Relaxed structures: I41/amd YSi2(001) on Pm-3m HoTl(100)

8 cells of YSi2(001) on 9 of HoTl(100), with [110] along [010]; the film is strained by +0.1% and +0.1% in the plane and +0.0% along its normal. The learned potential PET-MAD placed the film on the substrate, for up to three pairs of terminations. DFT then relaxed up to 6 Å on each side of the interface, with the rest of the substrate held and the rest of the film rigid, and the same atoms of each slab alone.

The interface (36 Ho, 64 Si, 36 Tl and 32 Y atoms), relaxed in r2SCAN+rVV10:
168
Lattice="11.1932 0 0 0 11.1932 0 0 0 43.2" pbc="T T F"
Tl 1.867 1.862 7.564
Tl 5.598 1.862 7.564
Tl 9.329 1.862 7.564
Tl 1.867 5.593 7.564
Tl 5.598 5.593 7.564
Tl 9.329 5.593 7.564
Tl 1.867 9.324 7.564
Tl 5.598 9.324 7.564
Tl 9.329 9.324 7.564
Ho 0.001 0 9.296
Ho 3.732 0 9.296
Ho 7.463 0 9.296
Ho 0.001 3.731 9.296
Ho 3.732 3.731 9.296
Ho 7.463 3.731 9.296
Ho 0.001 7.462 9.296
Ho 3.732 7.462 9.296
Ho 7.463 7.462 9.296
Tl 1.872 1.87 11.149
Tl 5.604 1.87 11.149
Tl 9.335 1.87 11.149
Tl 1.872 5.601 11.149
Tl 5.604 5.601 11.149
Tl 9.335 5.601 11.149
Tl 1.872 9.332 11.149
Tl 5.604 9.332 11.149
Tl 9.335 9.332 11.149
Ho 0 0 13.092
Ho 3.731 0 13.092
Ho 7.462 0 13.092
Ho 0 3.731 13.092
Ho 3.731 3.731 13.092
Ho 7.462 3.731 13.092
Ho 0 7.462 13.092
Ho 3.731 7.462 13.092
Ho 7.462 7.462 13.092
Tl 1.865 1.865 14.957
Tl 5.597 1.865 14.957
Tl 9.328 1.865 14.957
Tl 1.865 5.597 14.957
Tl 5.597 5.597 14.957
Tl 9.328 5.597 14.957
Tl 1.865 9.328 14.957
Tl 5.597 9.328 14.957
Tl 9.328 9.328 14.957
Ho 0.05 3.684 16.849
Ho 3.739 0.017 16.919
Ho 7.485 0.002 16.867
Ho 11.187 0.025 16.877
Ho 3.733 3.737 16.87
Ho 7.437 3.692 16.865
Ho 3.751 7.445 16.867
Ho 0 7.472 16.854
Ho 7.417 7.51 16.855
Tl 9.296 5.55 18.491
Tl 1.903 9.35 18.643
Tl 5.583 1.849 18.732
Tl 1.895 1.824 18.791
Tl 9.225 1.841 18.835
Tl 5.618 5.5 18.809
Tl 1.953 5.655 18.79
Tl 5.546 9.397 18.759
Tl 9.376 9.385 18.804
Ho 11.035 3.902 20.464
Ho 7.668 7.303 20.477
Ho 11.188 7.383 20.493
Ho 11.129 0.138 20.706
Ho 3.572 3.782 20.699
Ho 4.023 7.474 20.695
Ho 7.405 10.978 20.728
Ho 7.505 3.75 20.785
Ho 3.64 0.202 21.201
Si 1.977 9.37 21.521
Si 5.638 1.923 21.788
Si 1.413 2.307 22.184
Si 9.359 5.606 22.168
Si 6.173 8.777 22.373
Si 9.274 0.093 22.805
Si 3.712 5.633 22.805
Si 0.637 8.268 22.949
Si 6.661 2.994 23.61
Y 9.5 2.859 23.742
Y 6.524 5.836 23.708
Y 0.985 5.545 23.835
Y 9.15 8.535 23.813
Y 6.475 0.105 23.981
Y 3.771 2.827 23.959
Y 3.584 8.385 23.991
Y 0.847 11.128 24.002
Si 3.68 0.032 24.721
Si 9.325 5.656 24.741
Si 0.973 2.795 24.798
Si 6.444 8.488 24.864
Si 9.159 0.232 25.105
Si 3.902 5.502 25.102
Si 0.862 8.396 25.182
Si 5.591 3.908 25.844
Si 7.569 1.925 25.856
Si 2.324 1.398 26.113
Si 10.738 4.237 26.057
Si 7.91 7.053 26.054
Si 5.035 9.87 26.118
Si 2.345 6.896 26.151
Si 10.546 9.87 26.155
Y 5.091 1.439 27.343
Y 10.708 1.493 27.32
Y 2.304 4.198 27.326
Y 7.976 4.319 27.349
Y 5.149 7.046 27.322
Y 10.659 7.004 27.313
Y 2.291 9.831 27.302
Y 7.85 9.838 27.326
Si 2.308 1.451 28.436
Si 7.904 1.451 28.436
Si 5.106 4.25 28.436
Si 10.703 4.25 28.436
Si 2.308 7.048 28.436
Si 7.904 7.048 28.436
Si 5.106 9.846 28.436
Si 10.703 9.846 28.436
Si 0.909 0.052 29.687
Si 6.505 0.052 29.687
Si 3.707 2.85 29.687
Si 9.303 2.85 29.687
Si 0.909 5.649 29.687
Si 6.505 5.649 29.687
Si 3.707 8.447 29.687
Si 9.303 8.447 29.687
Y 3.706 0.049 30.805
Y 9.303 0.049 30.805
Y 0.908 2.848 30.805
Y 6.505 2.848 30.805
Y 3.706 5.646 30.805
Y 9.303 5.646 30.805
Y 0.908 8.444 30.805
Y 6.505 8.444 30.805
Si 0.909 0.048 31.995
Si 6.505 0.048 31.995
Si 3.707 2.846 31.995
Si 9.303 2.846 31.995
Si 0.909 5.644 31.995
Si 6.505 5.644 31.995
Si 3.707 8.442 31.995
Si 9.303 8.442 31.995
Si 5.113 1.454 33.241
Si 10.71 1.454 33.241
Si 2.315 4.253 33.241
Si 7.911 4.253 33.241
Si 5.113 7.051 33.241
Si 10.71 7.051 33.241
Si 2.315 9.849 33.241
Si 7.911 9.849 33.241
Y 2.31 1.455 34.435
Y 7.907 1.455 34.435
Y 5.108 4.253 34.435
Y 10.705 4.253 34.435
Y 2.31 7.051 34.435
Y 7.907 7.051 34.435
Y 5.108 9.85 34.435
Y 10.705 9.85 34.435
Si 5.104 1.455 35.527
Si 10.701 1.455 35.527
Si 2.306 4.253 35.527
Si 7.903 4.253 35.527
Si 5.104 7.051 35.527
Si 10.701 7.051 35.527
Si 2.306 9.85 35.527
Si 7.903 9.85 35.527

The strained slab of I41/amd YSi2(001) alone (64 Si and 32 Y atoms), relaxed in r2SCAN+rVV10:
96
Lattice="11.1932 0 0 0 11.1932 0 0 0 26.88" pbc="T T F"
Si 3.718 0.044 7.015
Si 9.314 0.044 7.015
Si 0.92 2.842 7.015
Si 6.516 2.842 7.015
Si 3.718 5.641 7.015
Si 9.314 5.641 7.015
Si 0.92 8.439 7.015
Si 6.516 8.439 7.015
Y 0.92 0.044 8.145
Y 6.516 0.044 8.145
Y 3.718 2.842 8.145
Y 9.315 2.842 8.145
Y 0.92 5.641 8.145
Y 6.516 5.641 8.145
Y 3.718 8.439 8.145
Y 9.315 8.439 8.145
Si 3.719 0.044 9.283
Si 9.315 0.044 9.284
Si 0.92 2.843 9.283
Si 6.517 2.843 9.283
Si 3.719 5.641 9.283
Si 9.315 5.641 9.284
Si 0.92 8.439 9.284
Si 6.517 8.439 9.283
Si 2.318 1.442 10.511
Si 7.915 1.442 10.512
Si 5.116 4.24 10.511
Si 10.713 4.24 10.511
Si 2.318 7.039 10.511
Si 7.915 7.039 10.511
Si 5.116 9.837 10.511
Si 10.713 9.837 10.511
Y 5.116 1.443 11.7
Y 10.713 1.443 11.7
Y 2.318 4.241 11.7
Y 7.915 4.241 11.7
Y 5.116 7.039 11.7
Y 10.713 7.039 11.7
Y 2.318 9.838 11.7
Y 7.915 9.838 11.7
Si 2.318 1.443 12.81
Si 7.915 1.443 12.81
Si 5.116 4.241 12.81
Si 10.713 4.241 12.81
Si 2.318 7.039 12.81
Si 7.915 7.039 12.81
Si 5.116 9.838 12.81
Si 10.713 9.838 12.81
Si 0.919 0.044 14.062
Si 6.516 0.044 14.062
Si 3.717 2.842 14.062
Si 9.314 2.842 14.062
Si 0.919 5.64 14.062
Si 6.516 5.64 14.062
Si 3.717 8.439 14.062
Si 9.314 8.439 14.062
Y 3.717 0.041 15.179
Y 9.313 0.041 15.179
Y 0.919 2.84 15.179
Y 6.515 2.84 15.179
Y 3.717 5.638 15.179
Y 9.313 5.638 15.179
Y 0.919 8.436 15.179
Y 6.515 8.436 15.179
Si 0.919 0.039 16.37
Si 6.516 0.039 16.37
Si 3.717 2.837 16.37
Si 9.314 2.837 16.37
Si 0.919 5.636 16.37
Si 6.516 5.636 16.37
Si 3.717 8.434 16.37
Si 9.314 8.434 16.37
Si 5.124 1.446 17.615
Si 10.72 1.446 17.615
Si 2.325 4.244 17.615
Si 7.922 4.244 17.615
Si 5.124 7.043 17.615
Si 10.72 7.043 17.615
Si 2.325 9.841 17.615
Si 7.922 9.841 17.615
Y 2.321 1.446 18.809
Y 7.917 1.446 18.809
Y 5.119 4.245 18.809
Y 10.715 4.245 18.809
Y 2.321 7.043 18.809
Y 7.917 7.043 18.809
Y 5.119 9.841 18.809
Y 10.715 9.841 18.809
Si 5.115 1.447 19.901
Si 10.711 1.447 19.901
Si 2.317 4.245 19.901
Si 7.913 4.245 19.901
Si 5.115 7.043 19.901
Si 10.711 7.043 19.901
Si 2.317 9.841 19.901
Si 7.913 9.841 19.901
